Relaxed crystal structures

BiAlO3 (Pbcm), relaxed in r2SCAN:
{"group": "Pbcm", "cell": {"a": 4.845, "b": 5.836, "c": 10.434}, "sites": [["Bi", "4c", 0.2969, 0.25, 0], ["Al", "4d", 0.1934, 0.8945, 0.25], ["O", "4d", 0.0257, 0.1603, 0.25], ["O", "8e", 0.3939, 0.9143, 0.1087]]}

Y4Bi2O9 (C2/m), relaxed in r2SCAN:
{"group": "C2/m", "cell": {"a": 14.349, "b": 3.496, "c": 8.849, "beta": 100.1}, "sites": [["Bi", "4i", 0.6359, 0, 0.4982], ["Y", "4i", 0.6884, 0, 0.1302], ["Y", "4i", 0.9693, 0, 0.1791], ["O", "4i", 0.1264, 0, 0.2548], ["O", "4i", 0.8259, 0, 0.04], ["O", "4i", 0.7914, 0, 0.3729], ["O", "4i", 0.4607, 0, 0.3321], ["O", "2b", 0, 0.5, 0]]}

Lu4Bi2O9 (C2/m), relaxed in r2SCAN:
{"group": "C2/m", "cell": {"a": 14.245, "b": 3.41, "c": 8.732, "beta": 100.24}, "sites": [["Bi", "4i", 0.6358, 0, 0.4969], ["Lu", "4i", 0.6888, 0, 0.128], ["Lu", "4i", 0.9702, 0, 0.1755], ["O", "4i", 0.1259, 0, 0.25], ["O", "4i", 0.8261, 0, 0.0426], ["O", "4i", 0.7867, 0, 0.3718], ["O", "4i", 0.4592, 0, 0.326], ["O", "2b", 0, 0.5, 0]]}

LaBiO3 (Pnma), relaxed in r2SCAN:
{"group": "Pnma", "cell": {"a": 9.865, "b": 3.464, "c": 9.367}, "sites": [["Bi", "4c", 0.5194, 0.25, 0.1935], ["La", "4c", 0.683, 0.75, 0.4983], ["O", "4c", 0.4559, 0.75, 0.3775], ["O", "4c", 0.626, 0.75, 0.0711], ["O", "4c", 0.6986, 0.25, 0.3182]]}
